Relaxed structures: Im-3m Li(110) on P63/m Nb3Se4(10-10)

8 cells of Li(110) on 2 of Nb3Se4(10-10), with [001] along [0001]; the film is strained by +2.4% and −0.1% in the plane and −0.2% along its normal. The learned potential PET-MAD placed the film on the substrate, for up to three pairs of terminations. DFT then relaxed up to 6 Å on each side of the interface, with the rest of the substrate held and the rest of the film rigid, and the same atoms of each slab alone.

The interface (Li40Nb24Se32), relaxed in r2SCAN+rVV10:
96
Lattice="6.9392 0 0 0 10.063 0 0 0 40.32" pbc="T T F"
Nb 2.604 5.599 6.661
Nb 6.074 5.599 6.661
Se 2.607 3.124 6.813
Se 6.077 3.124 6.813
Se 0.867 7.002 7.941
Se 4.336 7.002 7.941
Nb 0.873 4.362 8.348
Nb 4.343 4.362 8.348
Se 0.868 2.028 9.864
Se 4.338 2.028 9.864
Se 2.605 5.046 10.342
Se 6.074 5.046 10.342
Se 2.602 8.973 10.408
Se 6.072 8.973 10.408
Nb 0.867 7.095 10.762
Nb 4.336 7.095 10.762
Nb 2.604 1.397 11.673
Nb 6.073 1.397 11.673
Nb 0.867 3.652 11.901
Nb 4.337 3.652 11.901
Nb 2.602 8.017 12.828
Nb 6.072 8.017 12.828
Se 0.867 0 13.24
Se 4.337 0 13.24
Se 0.867 6.136 13.187
Se 4.337 6.136 13.187
Se 2.602 3.022 13.709
Se 6.072 3.022 13.709
Nb 2.602 0.666 15.217
Nb 6.072 0.666 15.217
Se 2.602 8.146 15.622
Se 6.072 8.146 15.622
Se 0.867 1.917 16.668
Se 4.337 1.917 16.668
Nb 0.867 9.397 17.072
Nb 4.337 9.397 17.072
Se 0.867 7.096 18.646
Se 4.337 7.096 18.646
Se 2.602 4.044 18.985
Se 6.072 4.044 18.985
Se 2.602 0.048 19.064
Se 6.072 0.048 19.064
Nb 0.867 2.146 19.385
Nb 4.337 2.146 19.385
Nb 2.602 6.456 20.445
Nb 6.071 6.456 20.445
Nb 0.867 8.737 20.631
Nb 4.337 8.737 20.631
Nb 2.602 3.158 21.373
Nb 6.071 3.158 21.373
Se 0.867 1.303 21.916
Se 4.337 1.303 21.915
Se 0.867 5.061 22.09
Se 4.337 5.061 22.09
Se 2.602 8.129 22.483
Se 6.071 8.129 22.484
Li 2.602 0.722 23.669
Li 6.071 0.719 23.668
Li 2.601 5.746 23.801
Li 6.072 5.747 23.802
Li 0.866 3.221 23.943
Li 4.337 3.222 23.944
Li 0.868 8.335 24.28
Li 4.335 8.333 24.282
Li 0.867 0.829 26.383
Li 4.335 0.828 26.384
Li 2.602 3.394 26.46
Li 6.07 3.392 26.461
Li 0.866 5.904 26.576
Li 4.337 5.905 26.577
Li 2.601 8.417 26.707
Li 6.072 8.419 26.706
Li 2.601 0.835 29.151
Li 6.071 0.835 29.151
Li 0.866 3.351 29.151
Li 4.336 3.351 29.151
Li 2.601 5.866 29.151
Li 6.071 5.866 29.151
Li 0.866 8.382 29.151
Li 4.336 8.382 29.151
Li 0.866 0.818 31.565
Li 4.335 0.818 31.565
Li 2.601 3.334 31.565
Li 6.07 3.334 31.565
Li 0.866 5.85 31.565
Li 4.335 5.85 31.565
Li 2.601 8.365 31.565
Li 6.07 8.365 31.565
Li 2.598 0.833 33.926
Li 6.068 0.833 33.926
Li 0.863 3.349 33.926
Li 4.333 3.349 33.926
Li 2.598 5.864 33.926
Li 6.068 5.864 33.926
Li 0.863 8.38 33.926
Li 4.333 8.38 33.926

The strained slab of Im-3m Li(110) alone (Li40), relaxed in r2SCAN+rVV10:
40
Lattice="6.9392 0 0 0 10.063 0 0 0 23.04" pbc="T T F"
Li 2.602 0.802 6.747
Li 6.071 0.802 6.747
Li 0.867 3.318 6.747
Li 4.336 3.318 6.747
Li 2.602 5.833 6.747
Li 6.071 5.833 6.747
Li 0.867 8.349 6.747
Li 4.336 8.349 6.747
Li 0.87 0.791 9.107
Li 4.339 0.791 9.107
Li 2.604 3.306 9.107
Li 6.074 3.306 9.107
Li 0.87 5.822 9.107
Li 4.339 5.822 9.107
Li 2.604 8.338 9.107
Li 6.074 8.338 9.107
Li 2.605 0.802 11.517
Li 6.074 0.802 11.517
Li 0.87 3.318 11.517
Li 4.34 3.318 11.517
Li 2.605 5.834 11.517
Li 6.074 5.834 11.517
Li 0.87 8.35 11.517
Li 4.34 8.35 11.517
Li 0.87 0.786 13.932
Li 4.339 0.786 13.932
Li 2.604 3.301 13.932
Li 6.074 3.301 13.932
Li 0.87 5.817 13.932
Li 4.339 5.817 13.932
Li 2.604 8.333 13.932
Li 6.074 8.333 13.932
Li 2.602 0.8 16.293
Li 6.072 0.8 16.293
Li 0.867 3.316 16.293
Li 4.337 3.316 16.293
Li 2.602 5.832 16.293
Li 6.072 5.832 16.293
Li 0.867 8.348 16.293
Li 4.337 8.348 16.293

The interface (Li40Nb24Se32), relaxed in r2SCAN+rVV10:
96
Lattice="6.9392 0 0 0 10.063 0 0 0 40.32" pbc="T T F"
Se 0.869 1.86 6.98
Se 4.339 1.86 6.98
Se 2.605 4.972 7.303
Se 6.075 4.972 7.303
Se 2.605 8.7 7.502
Se 6.074 8.7 7.502
Nb 0.871 6.86 8.057
Nb 4.34 6.86 8.057
Nb 2.603 1.245 8.77
Nb 6.073 1.245 8.77
Nb 0.866 3.576 8.909
Nb 4.336 3.576 8.909
Nb 2.603 7.922 10.026
Nb 6.073 7.922 10.026
Se 0.869 6.017 10.439
Se 4.338 6.017 10.439
Se 0.869 9.981 10.352
Se 4.339 9.981 10.352
Se 2.602 2.945 10.726
Se 6.071 2.945 10.726
Nb 2.602 0.666 12.327
Nb 6.072 0.666 12.327
Se 2.602 8.146 12.732
Se 6.072 8.146 12.732
Se 0.867 1.917 13.778
Se 4.337 1.917 13.778
Nb 0.867 9.397 14.182
Nb 4.337 9.397 14.182
Se 0.867 7.041 15.691
Se 4.337 7.041 15.691
Se 2.602 0 16.16
Se 6.072 0 16.16
Se 2.602 3.927 16.213
Se 6.072 3.927 16.213
Nb 0.867 2.046 16.572
Nb 4.337 2.046 16.572
Nb 2.602 6.411 17.499
Nb 6.072 6.411 17.499
Nb 0.867 8.686 17.701
Nb 4.337 8.686 17.7
Nb 2.605 2.988 18.635
Nb 6.073 2.988 18.635
Se 0.869 1.115 19.018
Se 4.34 1.114 19.018
Se 0.867 5.029 19.081
Se 4.337 5.029 19.081
Se 2.602 8.067 19.507
Se 6.07 8.067 19.507
Nb 2.601 5.752 21.066
Nb 6.066 5.75 21.066
Se 2.621 3.159 21.508
Se 6.088 3.156 21.508
Se 0.861 7.135 22.41
Se 4.33 7.134 22.415
Nb 0.882 4.533 22.862
Nb 4.356 4.532 22.871
Li 2.465 1.778 23.557
Li 5.941 1.807 23.587
Li 4.222 9.149 23.821
Li 0.74 9.154 23.816
Li 2.582 6.606 24.129
Li 6.056 6.609 24.124
Li 2.737 3.935 25.1
Li 6.276 3.971 25.138
Li 2.226 10.02 26.189
Li 5.673 10.022 26.206
Li 0.684 2.163 26.314
Li 4.163 2.206 26.308
Li 4.888 5.423 26.512
Li 1.49 5.441 26.558
Li 0.242 7.784 26.569
Li 3.721 7.792 26.581
Li 1.976 2.411 28.944
Li 5.445 2.411 28.944
Li 0.241 4.927 28.944
Li 3.71 4.927 28.944
Li 1.976 7.443 28.944
Li 5.445 7.443 28.944
Li 0.241 9.958 28.944
Li 3.71 9.958 28.944
Li 0.24 2.394 31.358
Li 3.71 2.394 31.358
Li 1.975 4.91 31.358
Li 5.445 4.91 31.358
Li 0.24 7.426 31.358
Li 3.71 7.426 31.358
Li 1.975 9.942 31.358
Li 5.445 9.942 31.358
Li 1.972 2.409 33.719
Li 5.442 2.409 33.719
Li 0.238 4.925 33.719
Li 3.707 4.925 33.719
Li 1.972 7.441 33.719
Li 5.442 7.441 33.719
Li 0.238 9.957 33.719
Li 3.707 9.957 33.719
